Relaxed structures from a DFT study of O on S's site beside a vacancy of S across the layer in free-standing monolayer 2H-MoS2

They can include metastable forms and reference structures, such as a clean host or a free molecule. Learned potentials proposed many of the starting structures, and made any amorphous part.

A slab (Mo36OS70, charge +2), relaxed in r2SCAN+rVV10:
107
Lattice="19.0338 0 0 -9.5169 16.4837 0 0 0 19" pbc="T T F"
S 6.349 1.833 7.94
S 9.516 1.83 7.947
S 12.684 1.834 7.939
S 3.147 1.855 7.937
S 15.886 1.855 7.935
S -1.596 4.544 7.935
S 1.595 4.544 7.936
S 4.775 4.588 7.939
S 7.936 4.579 7.94
S 11.096 4.579 7.939
S 14.257 4.588 7.938
S -3.178 7.329 7.939
S 3.177 7.328 7.939
S 6.348 7.329 7.94
S 9.516 7.325 7.942
S 12.684 7.33 7.939
S -4.759 10.073 7.947
S 4.758 10.073 7.947
S 7.929 10.067 7.94
S 11.104 10.067 7.94
S -6.345 12.814 7.941
S 6.345 12.814 7.94
S 9.517 12.8 7.941
S -7.965 15.575 7.938
S 7.965 15.576 7.938
S 0 7.292 7.956
S -1.586 10.065 7.953
S 1.585 10.065 7.953
S -3.179 12.824 7.954
S -0.001 12.82 7.957
S 3.178 12.824 7.953
S -4.788 15.584 7.958
S -1.593 15.571 7.954
S 1.592 15.571 7.953
S 4.788 15.584 7.957
Mo 3.124 0.027 9.508
Mo 6.332 0.012 9.506
Mo 9.517 0.003 9.507
Mo 12.701 0.012 9.504
Mo 15.91 0.027 9.507
Mo 1.624 2.768 9.49
Mo 4.763 2.751 9.491
Mo 7.929 2.751 9.502
Mo 11.104 2.751 9.501
Mo 14.27 2.751 9.489
Mo 17.41 2.768 9.489
Mo 0 5.438 9.505
Mo 3.178 5.495 9.49
Mo 6.355 5.5 9.497
Mo 9.516 5.495 9.5
Mo 12.678 5.5 9.496
Mo 15.855 5.496 9.489
Mo -1.591 8.224 9.504
Mo 1.59 8.224 9.504
Mo 4.761 8.238 9.501
Mo 7.931 8.24 9.5
Mo 11.102 8.24 9.5
Mo 14.271 8.238 9.501
Mo -3.176 10.986 9.507
Mo 0 10.981 9.509
Mo 3.175 10.986 9.507
Mo 6.348 10.987 9.501
Mo 9.516 10.976 9.498
Mo 12.684 10.987 9.502
Mo -4.775 13.739 9.506
Mo -1.593 13.739 9.51
Mo 1.592 13.739 9.509
Mo 4.775 13.74 9.504
Mo 7.932 13.729 9.491
Mo 11.101 13.729 9.492
Mo 9.517 16.438 9.493
O 0 1.83 10.083
S 4.77 4.585 11.046
S 14.263 4.585 11.045
S 9.516 12.805 11.047
S 6.341 1.841 11.061
S 9.517 1.836 11.06
S 12.693 1.841 11.06
S 3.146 1.868 11.064
S 15.887 1.868 11.063
S -1.606 4.538 11.062
S 1.605 4.537 11.062
S 7.934 4.582 11.059
S 11.099 4.582 11.059
S -3.18 7.317 11.06
S 0 7.292 11.053
S 3.179 7.317 11.06
S 6.349 7.326 11.059
S 9.516 7.325 11.058
S 12.684 7.326 11.059
S -4.763 10.069 11.06
S -1.589 10.061 11.062
S 1.588 10.061 11.062
S 4.762 10.07 11.06
S 7.931 10.067 11.059
S 11.101 10.067 11.059
S -6.355 12.817 11.062
S -3.183 12.823 11.063
S 0 12.82 11.063
S 3.183 12.823 11.062
S 6.354 12.817 11.061
S -7.975 15.57 11.065
S -4.787 15.584 11.055
S -1.595 15.575 11.063
S 1.595 15.575 11.062
S 4.787 15.584 11.054
S 7.975 15.57 11.064

A slab (Mo36OS70, charge +2, net moment 2 μB), relaxed in r2SCAN+rVV10:
107
Lattice="19.0338 0 0 -9.5169 16.4837 0 0 0 19" pbc="T T F"
S 3.102 1.845 7.948
S 6.326 1.833 7.941
S 9.516 1.831 7.943
S 12.706 1.833 7.941
S 15.93 1.845 7.949
S -1.565 4.51 7.949
S 1.563 4.51 7.948
S 4.753 4.575 7.937
S 7.928 4.576 7.936
S 11.104 4.576 7.936
S 14.279 4.575 7.937
S -3.167 7.309 7.941
S 3.165 7.309 7.941
S 6.341 7.324 7.936
S 9.516 7.325 7.936
S 12.691 7.324 7.936
S -4.76 10.072 7.943
S -1.587 10.062 7.948
S 1.585 10.062 7.947
S 4.758 10.072 7.942
S 7.929 10.075 7.936
S 11.103 10.075 7.936
S -6.356 12.833 7.941
S -3.182 12.825 7.948
S -0.001 12.82 7.95
S 3.18 12.825 7.947
S 6.355 12.834 7.941
S 9.516 12.825 7.937
S -7.979 15.62 7.948
S -1.596 15.572 7.948
S 1.594 15.572 7.948
S 7.977 15.62 7.948
S -0.001 7.287 7.951
S -4.792 15.586 7.951
S 4.79 15.586 7.951
Mo 3.124 0.026 9.509
Mo 6.327 0.009 9.498
Mo 9.516 0.003 9.498
Mo 12.706 0.009 9.498
Mo 15.908 0.026 9.509
Mo -0.001 0.06 9.501
Mo -1.534 2.716 9.501
Mo 1.532 2.716 9.501
Mo 4.733 2.748 9.491
Mo 7.922 2.748 9.493
Mo 11.11 2.748 9.493
Mo 14.299 2.748 9.492
Mo -0.001 5.439 9.509
Mo 3.161 5.472 9.491
Mo 6.341 5.492 9.49
Mo 9.516 5.493 9.49
Mo 12.691 5.492 9.49
Mo 15.871 5.472 9.492
Mo -1.587 8.221 9.498
Mo 1.585 8.221 9.498
Mo 4.755 8.233 9.493
Mo 7.929 8.241 9.49
Mo 11.103 8.241 9.49
Mo 14.277 8.233 9.493
Mo -3.176 10.986 9.498
Mo -0.001 10.981 9.5
Mo 3.175 10.986 9.497
Mo 6.35 10.994 9.493
Mo 9.516 10.991 9.49
Mo 12.682 10.994 9.493
Mo -4.776 13.746 9.498
Mo -1.593 13.739 9.5
Mo 1.591 13.739 9.5
Mo 4.775 13.746 9.498
Mo 7.944 13.756 9.491
Mo 11.089 13.756 9.491
O -0.001 1.831 10.448
S 6.326 1.839 11.049
S 9.516 1.836 11.046
S 12.706 1.839 11.049
S 4.754 4.576 11.044
S 7.928 4.579 11.045
S 11.104 4.579 11.046
S 14.278 4.576 11.045
S -3.172 7.305 11.049
S 3.17 7.305 11.048
S 6.344 7.323 11.045
S 9.516 7.325 11.043
S 12.688 7.323 11.046
S -4.764 10.07 11.046
S -1.589 10.061 11.05
S 1.588 10.061 11.05
S 4.763 10.07 11.046
S 7.932 10.073 11.045
S 11.1 10.073 11.046
S -6.362 12.831 11.049
S -3.184 12.823 11.05
S 3.182 12.823 11.05
S 6.36 12.831 11.048
S 9.516 12.824 11.044
S -1.595 15.575 11.05
S 1.594 15.575 11.05
S 3.114 1.857 11.064
S 15.918 1.857 11.064
S -1.581 4.515 11.064
S 1.579 4.515 11.064
S -0.001 7.295 11.051
S -0.001 12.82 11.051
S -7.983 15.604 11.064
S -4.785 15.582 11.051
S 4.783 15.582 11.051
S 7.982 15.604 11.064

A slab (Mo36OS70), relaxed in r2SCAN+rVV10:
107
Lattice="19.0338 0 0 -9.5169 16.4837 0 0 0 19" pbc="T T F"
S 6.314 1.834 7.942
S 9.517 1.832 7.941
S 12.72 1.834 7.941
S 15.961 1.836 7.949
S -1.541 4.489 7.949
S 4.741 4.568 7.938
S 7.924 4.574 7.937
S 11.109 4.575 7.937
S 14.293 4.568 7.936
S -3.16 7.297 7.941
S 0 7.29 7.948
S 3.16 7.296 7.942
S 6.339 7.321 7.937
S 9.517 7.325 7.936
S 12.695 7.321 7.937
S -4.76 10.071 7.941
S -1.586 10.062 7.944
S 1.586 10.061 7.944
S 4.76 10.071 7.941
S 7.931 10.079 7.937
S 11.103 10.079 7.937
S -6.363 12.844 7.942
S -3.181 12.825 7.944
S 0 12.819 7.945
S 3.181 12.824 7.944
S 6.363 12.844 7.941
S 9.517 12.839 7.937
S -4.789 15.584 7.948
S -1.595 15.572 7.944
S 1.595 15.572 7.944
S 4.789 15.584 7.947
S 7.986 15.65 7.95
S -7.985 15.65 7.95
S 3.073 1.836 7.95
S 1.542 4.489 7.95
Mo 3.128 0.024 9.507
Mo 6.326 0.006 9.497
Mo 9.517 0.002 9.495
Mo 12.708 0.006 9.496
Mo 15.906 0.024 9.506
Mo 0 0.141 9.5
Mo -1.463 2.675 9.5
Mo 1.463 2.675 9.501
Mo 4.714 2.746 9.496
Mo 7.918 2.745 9.493
Mo 11.116 2.745 9.492
Mo 14.319 2.746 9.495
Mo 0 5.442 9.507
Mo -3.15 5.455 9.495
Mo 3.15 5.455 9.496
Mo 6.334 5.488 9.492
Mo 9.517 5.491 9.491
Mo 12.699 5.487 9.491
Mo -4.751 8.23 9.493
Mo -1.583 8.221 9.497
Mo 1.584 8.221 9.497
Mo 4.751 8.23 9.493
Mo 7.929 8.242 9.491
Mo 11.105 8.242 9.491
Mo -6.351 10.999 9.493
Mo -3.175 10.986 9.496
Mo 0 10.982 9.497
Mo 3.175 10.986 9.496
Mo 6.351 10.999 9.493
Mo 9.517 11 9.492
Mo -4.774 13.747 9.497
Mo -1.591 13.738 9.497
Mo 1.591 13.738 9.497
Mo 4.774 13.747 9.496
Mo -7.953 13.773 9.496
Mo 7.953 13.773 9.495
O 0 1.83 10.636
S 6.317 1.838 11.048
S 9.517 1.835 11.046
S 12.717 1.838 11.047
S 4.743 4.569 11.049
S 7.926 4.576 11.046
S 11.109 4.576 11.046
S 14.291 4.568 11.048
S -3.165 7.297 11.048
S 3.165 7.297 11.048
S 6.341 7.321 11.047
S 9.517 7.325 11.045
S 12.693 7.321 11.046
S -4.762 10.07 11.046
S -1.588 10.062 11.049
S 1.588 10.062 11.049
S 4.762 10.07 11.046
S 7.932 10.078 11.046
S 11.102 10.077 11.046
S -6.365 12.84 11.048
S -3.182 12.823 11.049
S 0 12.819 11.05
S 3.182 12.823 11.049
S 6.365 12.84 11.048
S 9.517 12.837 11.048
S -1.593 15.573 11.049
S 1.594 15.574 11.049
S 4.782 15.581 11.05
S 3.087 1.848 11.064
S 15.946 1.848 11.063
S -1.559 4.495 11.063
S 1.559 4.495 11.064
S 0 7.298 11.051
S -7.989 15.631 11.063
S -4.782 15.58 11.051
S 7.989 15.631 11.063

A slab (Mo36OS70, charge +1, net moment 1 μB), relaxed in r2SCAN+rVV10:
107
Lattice="19.0338 0 0 -9.5169 16.4837 0 0 0 19" pbc="T T F"
S 3.105 1.845 7.947
S 6.329 1.834 7.94
S 9.517 1.832 7.942
S 12.705 1.834 7.939
S 15.929 1.845 7.947
S -1.565 4.512 7.946
S 1.566 4.512 7.947
S 4.756 4.576 7.937
S 7.929 4.577 7.937
S 11.104 4.577 7.936
S 14.278 4.576 7.935
S -3.167 7.31 7.939
S 3.167 7.31 7.94
S 6.343 7.325 7.937
S 9.517 7.325 7.937
S 12.691 7.325 7.936
S -4.76 10.072 7.942
S -1.586 10.063 7.947
S 1.586 10.063 7.947
S 4.759 10.072 7.942
S 7.93 10.074 7.937
S 11.103 10.074 7.937
S -6.356 12.832 7.941
S -3.181 12.825 7.947
S 0 12.82 7.949
S 3.181 12.825 7.947
S 6.356 12.832 7.94
S 9.517 12.823 7.937
S -7.977 15.617 7.948
S -1.595 15.572 7.947
S 1.595 15.572 7.946
S 7.978 15.617 7.948
S 0 7.289 7.951
S -4.79 15.585 7.952
S 4.791 15.586 7.951
Mo 3.126 0.026 9.509
Mo 6.329 0.009 9.5
Mo 9.517 0.003 9.499
Mo 12.705 0.009 9.499
Mo 15.908 0.026 9.509
Mo 0 0.059 9.502
Mo -1.534 2.716 9.5
Mo 1.534 2.716 9.501
Mo 4.735 2.749 9.493
Mo 7.923 2.748 9.495
Mo 11.111 2.748 9.495
Mo 14.299 2.749 9.492
Mo 0 5.44 9.508
Mo 3.163 5.472 9.493
Mo 6.343 5.493 9.493
Mo 9.517 5.493 9.493
Mo 12.691 5.493 9.492
Mo 15.871 5.472 9.491
Mo -1.587 8.222 9.499
Mo 1.587 8.222 9.499
Mo 4.756 8.233 9.495
Mo 7.93 8.241 9.493
Mo 11.104 8.241 9.493
Mo 14.277 8.233 9.495
Mo -3.176 10.986 9.499
Mo 0 10.982 9.501
Mo 3.175 10.986 9.499
Mo 6.35 10.994 9.495
Mo 9.517 10.99 9.493
Mo 12.683 10.994 9.495
Mo -4.775 13.744 9.5
Mo -1.592 13.739 9.501
Mo 1.592 13.739 9.501
Mo 4.775 13.745 9.499
Mo 7.945 13.754 9.493
Mo 11.089 13.754 9.493
O 0 1.83 10.447
S 4.755 4.576 11.047
S 11.105 4.579 11.05
S 14.279 4.576 11.046
S 9.517 7.325 11.049
S 12.689 7.323 11.05
S 9.517 12.823 11.048
S 6.328 1.839 11.053
S 9.517 1.836 11.05
S 12.706 1.839 11.052
S 3.116 1.857 11.064
S 15.918 1.857 11.064
S -1.581 4.517 11.063
S 1.58 4.516 11.064
S 7.929 4.579 11.05
S -3.171 7.306 11.052
S 0 7.297 11.052
S 3.171 7.306 11.052
S 6.345 7.324 11.051
S -4.763 10.07 11.051
S -1.588 10.062 11.053
S 1.588 10.062 11.053
S 4.763 10.07 11.051
S 7.932 10.073 11.05
S 11.101 10.073 11.05
S -6.36 12.83 11.053
S -3.182 12.823 11.053
S 0 12.82 11.054
S 3.182 12.823 11.053
S 6.36 12.83 11.053
S -7.981 15.603 11.065
S -4.783 15.581 11.053
S -1.594 15.574 11.053
S 1.594 15.574 11.053
S 4.783 15.581 11.052
S 7.982 15.603 11.064

A slab (Mo36OS70, charge +1, net moment 3 μB), relaxed in r2SCAN+rVV10:
107
Lattice="19.0338 0 0 -9.5169 16.4837 0 0 0 19" pbc="T T F"
S 3.096 1.83 7.932
S 6.327 1.829 7.926
S 9.517 1.832 7.931
S 12.712 1.839 7.942
S -1.57 4.537 7.944
S 1.548 4.51 7.931
S 4.748 4.571 7.918
S 7.929 4.576 7.923
S 11.108 4.577 7.933
S 14.284 4.576 7.947
S -3.169 7.317 7.94
S -0.003 7.303 7.939
S 3.162 7.311 7.924
S 6.342 7.324 7.922
S 9.517 7.325 7.929
S 12.692 7.326 7.936
S -4.758 10.073 7.937
S -1.586 10.068 7.936
S 1.586 10.068 7.931
S 4.76 10.072 7.929
S 7.933 10.077 7.932
S 11.105 10.075 7.936
S -6.349 12.828 7.941
S -3.176 12.823 7.937
S 0 12.821 7.934
S 3.181 12.825 7.933
S 6.363 12.836 7.941
S 9.52 12.829 7.947
S -7.957 15.602 7.945
S -4.778 15.576 7.941
S -1.591 15.57 7.933
S 1.594 15.572 7.934
S 4.783 15.582 7.945
S 15.946 1.862 7.971
S 8.001 15.626 7.972
Mo 0.059 0.026 9.541
Mo 3.143 0.014 9.5
Mo 6.332 0.004 9.486
Mo 9.518 0.001 9.485
Mo 12.7 0.008 9.491
Mo 15.89 0.016 9.504
Mo 1.503 2.697 9.465
Mo 4.728 2.743 9.471
Mo 7.919 2.748 9.479
Mo 11.106 2.747 9.487
Mo 14.304 2.746 9.503
Mo -1.536 2.784 9.542
Mo -3.166 5.49 9.499
Mo -0.002 5.461 9.498
Mo 3.154 5.469 9.469
Mo 6.336 5.489 9.473
Mo 9.515 5.491 9.482
Mo 12.692 5.496 9.492
Mo -4.756 8.24 9.492
Mo -1.584 8.235 9.492
Mo 1.584 8.228 9.484
Mo 4.754 8.23 9.478
Mo 7.927 8.241 9.482
Mo 11.101 8.24 9.488
Mo -6.345 10.992 9.492
Mo -3.172 10.988 9.491
Mo 0.003 10.985 9.488
Mo 3.174 10.988 9.483
Mo 6.347 10.991 9.486
Mo 9.52 10.99 9.492
Mo -7.931 13.743 9.5
Mo -4.763 13.74 9.494
Mo -1.587 13.739 9.489
Mo 1.59 13.738 9.486
Mo 4.772 13.741 9.49
Mo 7.945 13.761 9.503
O -0.016 1.823 10.447
S 6.32 1.84 11.033
S 9.509 1.834 11.036
S 12.698 1.836 11.045
S 3.104 1.856 11.039
S 1.573 4.507 11.038
S 4.745 4.571 11.023
S 7.921 4.578 11.033
S 11.099 4.578 11.041
S 14.276 4.581 11.05
S -3.171 7.326 11.049
S 0.006 7.312 11.042
S 3.168 7.3 11.031
S 6.339 7.318 11.032
S 9.511 7.322 11.038
S 12.687 7.327 11.046
S -4.757 10.073 11.046
S -1.583 10.071 11.044
S 1.591 10.065 11.038
S 4.758 10.064 11.035
S 7.928 10.069 11.041
S 11.103 10.07 11.046
S -3.172 12.823 11.045
S 0.003 12.821 11.041
S 3.178 12.82 11.039
S 6.354 12.825 11.044
S 9.52 12.819 11.05
S -4.767 15.578 11.045
S -1.59 15.574 11.04
S 1.59 15.571 11.04
S 4.771 15.574 11.042
S 15.899 1.832 11.074
S -1.581 4.569 11.081
S -6.343 12.821 11.05
S -7.938 15.577 11.082
S 7.952 15.6 11.074

A slab (Mo36OS70), relaxed in HSE06:
107
Lattice="18.902 0 0 -9.451 16.3696 0 0 0 19" pbc="T T F"
S 6.27 1.822 7.95
S 9.451 1.821 7.949
S 12.632 1.822 7.949
S 4.708 4.537 7.945
S 7.87 4.544 7.944
S 11.032 4.544 7.944
S 14.194 4.538 7.944
S 6.295 7.272 7.944
S 9.451 7.275 7.943
S 12.607 7.272 7.944
S -4.727 10.002 7.949
S 4.727 10.002 7.949
S 7.876 10.01 7.944
S 11.026 10.01 7.944
S -6.319 12.757 7.95
S 9.451 12.752 7.945
S 3.052 1.824 7.96
S 15.851 1.823 7.959
S -1.529 4.459 7.96
S 1.529 4.458 7.961
S -3.138 7.247 7.95
S 0 7.239 7.958
S 3.138 7.247 7.95
S -1.575 9.992 7.953
S 1.575 9.993 7.953
S -3.16 12.737 7.953
S 0 12.732 7.953
S 3.16 12.737 7.953
S 6.319 12.757 7.95
S -7.929 15.543 7.96
S -4.756 15.478 7.958
S -1.584 15.465 7.953
S 1.585 15.465 7.952
S 4.756 15.477 7.957
S 7.93 15.543 7.96
Mo 3.107 0.025 9.509
Mo 6.283 0.007 9.497
Mo 9.451 0.003 9.495
Mo 12.62 0.008 9.497
Mo 15.795 0.025 9.509
Mo 0 0.141 9.504
Mo -1.453 2.658 9.504
Mo 1.453 2.657 9.504
Mo 4.683 2.729 9.496
Mo 7.863 2.728 9.492
Mo 11.039 2.728 9.492
Mo 14.22 2.73 9.495
Mo -3.13 5.418 9.496
Mo 0 5.406 9.51
Mo 3.13 5.418 9.496
Mo 6.291 5.451 9.491
Mo 9.451 5.455 9.49
Mo 12.611 5.451 9.491
Mo -4.719 8.173 9.492
Mo -1.573 8.165 9.498
Mo 1.572 8.165 9.498
Mo 4.719 8.173 9.492
Mo 7.874 8.186 9.49
Mo 11.028 8.186 9.49
Mo -6.307 10.924 9.492
Mo -3.153 10.911 9.496
Mo 0 10.907 9.497
Mo 3.153 10.911 9.496
Mo 6.307 10.924 9.492
Mo 9.451 10.924 9.491
Mo -1.58 13.644 9.497
Mo 1.58 13.644 9.497
Mo -7.899 13.678 9.496
Mo -4.741 13.653 9.497
Mo 4.741 13.653 9.497
Mo 7.899 13.678 9.496
O 0 1.819 10.632
S 6.275 1.827 11.04
S 9.451 1.824 11.037
S 12.628 1.827 11.039
S 4.712 4.539 11.04
S 7.871 4.546 11.037
S 11.031 4.546 11.037
S 14.19 4.539 11.04
S -3.144 7.248 11.04
S 0 7.25 11.045
S 3.144 7.248 11.04
S 6.297 7.272 11.037
S 9.451 7.275 11.036
S 12.604 7.271 11.037
S -4.73 10.001 11.037
S -1.577 9.994 11.041
S 1.577 9.994 11.041
S 4.73 10.001 11.037
S 7.877 10.008 11.037
S 11.025 10.008 11.037
S -3.16 12.735 11.041
S 0 12.732 11.042
S 3.16 12.735 11.041
S 9.451 12.748 11.04
S -6.321 12.751 11.04
S 6.321 12.751 11.04
S -4.747 15.473 11.045
S -1.582 15.467 11.041
S 1.583 15.467 11.041
S 4.747 15.473 11.044
S 3.068 1.839 11.057
S 15.835 1.838 11.055
S -1.551 4.464 11.056
S 1.55 4.464 11.056
S -7.935 15.522 11.056
S 7.934 15.522 11.055

A slab (Mo36OS70, charge -1, net moment 1 μB), relaxed in r2SCAN+rVV10:
107
Lattice="19.0338 0 0 -9.5169 16.4837 0 0 0 19" pbc="T T F"
S 3.094 1.828 7.94
S 6.319 1.833 7.936
S 9.517 1.831 7.933
S 12.715 1.834 7.936
S 15.94 1.831 7.942
S 4.739 4.564 7.938
S 7.924 4.574 7.93
S 11.109 4.574 7.93
S 14.294 4.564 7.939
S -3.16 7.29 7.931
S 0 7.283 7.932
S 3.159 7.289 7.93
S 6.338 7.32 7.925
S 9.517 7.327 7.924
S 12.695 7.32 7.926
S -4.76 10.072 7.924
S -1.586 10.059 7.924
S 1.586 10.059 7.924
S 4.76 10.072 7.923
S 7.931 10.085 7.92
S 11.103 10.085 7.92
S -3.179 12.824 7.927
S 0 12.819 7.926
S 3.178 12.825 7.926
S -6.361 12.853 7.926
S 6.362 12.853 7.925
S 9.517 12.855 7.919
S -4.778 15.583 7.938
S -1.593 15.572 7.932
S 1.592 15.572 7.931
S 4.779 15.584 7.937
S -7.976 15.67 7.932
S 7.979 15.671 7.933
S -1.555 4.463 7.961
S 1.553 4.461 7.961
Mo 3.148 0.022 9.5
Mo 6.334 0.003 9.489
Mo 9.517 -0.001 9.485
Mo 12.699 0.003 9.488
Mo 15.887 0.023 9.499
Mo 0.003 0.175 9.472
Mo 1.516 2.647 9.53
Mo -1.518 2.652 9.535
Mo 4.727 2.741 9.497
Mo 7.922 2.744 9.486
Mo 11.112 2.744 9.486
Mo 14.305 2.741 9.498
Mo 0 5.443 9.494
Mo 3.153 5.455 9.496
Mo 6.336 5.489 9.484
Mo 9.516 5.494 9.481
Mo 12.697 5.489 9.485
Mo 15.88 5.456 9.497
Mo -4.751 8.233 9.479
Mo -1.582 8.222 9.48
Mo 1.582 8.222 9.479
Mo 4.75 8.232 9.477
Mo 7.929 8.247 9.475
Mo 11.105 8.247 9.476
Mo -6.35 11.005 9.474
Mo -3.173 10.986 9.477
Mo 0 10.981 9.477
Mo 3.173 10.986 9.476
Mo 6.349 11.005 9.473
Mo 9.517 11.009 9.472
Mo -4.767 13.747 9.482
Mo -1.589 13.735 9.481
Mo 1.589 13.735 9.481
Mo 4.767 13.747 9.481
Mo -7.952 13.784 9.479
Mo 7.952 13.784 9.478
O -0.001 1.843 10.633
S 6.33 1.832 11.044
S 9.517 1.831 11.039
S 12.703 1.832 11.045
S 4.747 4.571 11.045
S 7.927 4.578 11.038
S 11.105 4.578 11.038
S 14.285 4.572 11.046
S -3.164 7.306 11.037
S 0 7.298 11.033
S 3.164 7.305 11.035
S 6.341 7.328 11.032
S 9.516 7.332 11.03
S 12.692 7.328 11.033
S -4.762 10.075 11.028
S -1.586 10.062 11.03
S 1.587 10.062 11.029
S 4.762 10.075 11.026
S 7.932 10.087 11.026
S 11.101 10.087 11.027
S -6.365 12.845 11.03
S -3.178 12.819 11.033
S 0 12.814 11.033
S 3.178 12.819 11.032
S 6.365 12.845 11.029
S 9.517 12.849 11.028
S -7.986 15.64 11.044
S -4.771 15.572 11.044
S -1.589 15.566 11.039
S 1.59 15.566 11.038
S 4.771 15.572 11.042
S 7.986 15.64 11.043
S 3.125 1.834 11.079
S 15.906 1.833 11.081
S -1.556 4.523 11.07
S 1.555 4.52 11.067

A slab (Mo36OS70, charge -1, net moment 3 μB), relaxed in r2SCAN+rVV10:
107
Lattice="19.0338 0 0 -9.5169 16.4837 0 0 0 19" pbc="T T F"
S 3.103 1.845 7.94
S 6.325 1.832 7.929
S 9.517 1.831 7.928
S 12.709 1.833 7.932
S 15.93 1.846 7.944
S -1.566 4.51 7.943
S 1.564 4.51 7.941
S 4.744 4.57 7.937
S 7.926 4.576 7.927
S 11.108 4.575 7.929
S 14.29 4.569 7.941
S -3.165 7.306 7.93
S -0.001 7.302 7.934
S 3.164 7.307 7.928
S 6.34 7.322 7.927
S 9.517 7.325 7.928
S 12.694 7.322 7.929
S -4.76 10.072 7.928
S -1.586 10.066 7.925
S 1.586 10.066 7.924
S 4.759 10.073 7.927
S 7.931 10.078 7.928
S 11.102 10.078 7.928
S -6.357 12.836 7.93
S -3.178 12.823 7.925
S 0 12.82 7.923
S 3.178 12.824 7.926
S 6.356 12.837 7.931
S 9.516 12.837 7.94
S -7.979 15.619 7.942
S -4.778 15.578 7.933
S -1.591 15.57 7.925
S 1.592 15.57 7.926
S 4.778 15.579 7.936
S 7.978 15.62 7.944
Mo 0 0.027 9.533
Mo 3.149 0.013 9.492
Mo 6.337 0.001 9.482
Mo 12.696 0.001 9.485
Mo 15.885 0.013 9.495
Mo -1.563 2.733 9.533
Mo 1.562 2.732 9.53
Mo 4.738 2.74 9.491
Mo 7.923 2.744 9.481
Mo 11.11 2.744 9.483
Mo 14.295 2.74 9.495
Mo -3.157 5.479 9.494
Mo 0 5.466 9.493
Mo 3.156 5.479 9.491
Mo 6.339 5.491 9.483
Mo 9.517 5.491 9.482
Mo 12.694 5.491 9.486
Mo -4.753 8.236 9.482
Mo -1.585 8.233 9.483
Mo 1.584 8.233 9.482
Mo 4.753 8.236 9.481
Mo 7.928 8.242 9.481
Mo 11.105 8.242 9.482
Mo -6.346 10.996 9.482
Mo -3.172 10.989 9.479
Mo 0 10.986 9.478
Mo 3.171 10.989 9.479
Mo 6.346 10.996 9.482
Mo 9.517 10.994 9.485
Mo -4.764 13.741 9.482
Mo -1.588 13.736 9.478
Mo 1.588 13.736 9.478
Mo 4.764 13.741 9.484
Mo -7.936 13.756 9.493
Mo 7.936 13.756 9.494
Mo 0 16.482 9.479
O 0 1.832 10.435
S 6.335 1.83 11.04
S 9.516 1.829 11.034
S 12.698 1.83 11.043
S 4.751 4.574 11.039
S 7.928 4.575 11.036
S 11.104 4.575 11.038
S 14.282 4.574 11.042
S -3.167 7.318 11.041
S 0 7.313 11.036
S 3.167 7.317 11.039
S 6.34 7.324 11.036
S 9.516 7.325 11.035
S 12.692 7.325 11.038
S -4.757 10.073 11.034
S -1.585 10.07 11.033
S 1.585 10.07 11.033
S 4.757 10.072 11.033
S 7.929 10.075 11.037
S 11.104 10.076 11.037
S -6.348 12.828 11.041
S -3.174 12.821 11.033
S 0 12.819 11.031
S 3.173 12.821 11.034
S 6.348 12.828 11.042
S 9.517 12.828 11.041
S -4.768 15.573 11.037
S -1.589 15.567 11.033
S 1.588 15.567 11.034
S 4.768 15.573 11.039
S 3.147 1.826 11.073
S 15.887 1.826 11.077
S -1.569 4.559 11.075
S 1.57 4.558 11.073
S -7.939 15.592 11.074
S 7.94 15.591 11.076

A slab (Mo36OS70, charge -1, net moment 1 μB), relaxed in HSE06:
107
Lattice="18.902 0 0 -9.451 16.3696 0 0 0 19" pbc="T T F"
S 6.274 1.82 7.944
S 9.45 1.818 7.939
S 12.627 1.821 7.941
S 4.707 4.532 7.947
S 7.869 4.542 7.936
S 11.032 4.542 7.935
S 14.195 4.533 7.945
S -3.139 7.24 7.939
S 0 7.235 7.94
S 3.139 7.239 7.939
S 6.294 7.268 7.932
S 9.451 7.274 7.929
S 12.607 7.268 7.932
S -4.727 10.002 7.931
S -1.575 9.99 7.931
S 1.575 9.989 7.93
S 4.727 10.001 7.93
S 7.876 10.012 7.925
S 11.026 10.013 7.925
S -3.157 12.735 7.933
S -0.001 12.73 7.932
S 3.156 12.735 7.931
S -6.317 12.762 7.932
S 6.318 12.762 7.93
S 9.452 12.762 7.925
S -4.746 15.475 7.946
S -1.583 15.464 7.938
S 1.581 15.464 7.936
S 4.746 15.475 7.942
S -7.921 15.559 7.943
S 7.924 15.559 7.941
S 3.072 1.817 7.954
S 15.83 1.818 7.951
S -1.545 4.435 7.97
S 1.546 4.434 7.972
Mo 3.125 0.018 9.502
Mo 6.291 0.002 9.488
Mo 9.451 -0.002 9.482
Mo 12.611 0.002 9.485
Mo 15.777 0.018 9.497
Mo 0.001 0.163 9.481
Mo -1.51 2.638 9.538
Mo 1.51 2.636 9.54
Mo 4.696 2.722 9.499
Mo 7.867 2.725 9.485
Mo 11.035 2.725 9.483
Mo 14.206 2.722 9.495
Mo 0 5.411 9.494
Mo 3.134 5.42 9.498
Mo 15.768 5.42 9.496
Mo 6.294 5.45 9.484
Mo 9.451 5.455 9.479
Mo 12.608 5.45 9.483
Mo -4.719 8.175 9.477
Mo -1.572 8.166 9.479
Mo 1.572 8.166 9.479
Mo 4.719 8.175 9.477
Mo 7.874 8.188 9.473
Mo 11.028 8.189 9.473
Mo -6.306 10.927 9.472
Mo -3.151 10.91 9.475
Mo 0 10.905 9.475
Mo 3.151 10.91 9.474
Mo 6.306 10.927 9.471
Mo 9.451 10.93 9.469
Mo -1.578 13.64 9.479
Mo 1.578 13.64 9.478
Mo -7.898 13.684 9.478
Mo -4.735 13.65 9.481
Mo 4.735 13.65 9.478
Mo 7.898 13.684 9.476
O -0.001 1.83 10.625
S 6.288 1.818 11.036
S 9.452 1.817 11.028
S 12.615 1.818 11.033
S 4.717 4.541 11.038
S 7.874 4.546 11.028
S 11.029 4.546 11.027
S 14.185 4.54 11.035
S -3.143 7.257 11.027
S 0 7.252 11.025
S 3.143 7.257 11.028
S 6.298 7.277 11.023
S 9.451 7.28 11.02
S 12.604 7.276 11.023
S -4.73 10.005 11.018
S -1.576 9.994 11.02
S 1.576 9.994 11.02
S 4.73 10.005 11.017
S 7.878 10.015 11.016
S 11.024 10.015 11.017
S -3.156 12.729 11.023
S 0.001 12.726 11.022
S 3.156 12.73 11.021
S -6.321 12.753 11.02
S 6.32 12.754 11.018
S 9.45 12.755 11.018
S -7.93 15.525 11.039
S -4.736 15.462 11.035
S -1.577 15.458 11.028
S 1.579 15.458 11.027
S 4.737 15.462 11.031
S 7.929 15.525 11.036
S 3.11 1.819 11.075
S 15.791 1.818 11.072
S -1.547 4.498 11.063
S 1.546 4.499 11.064
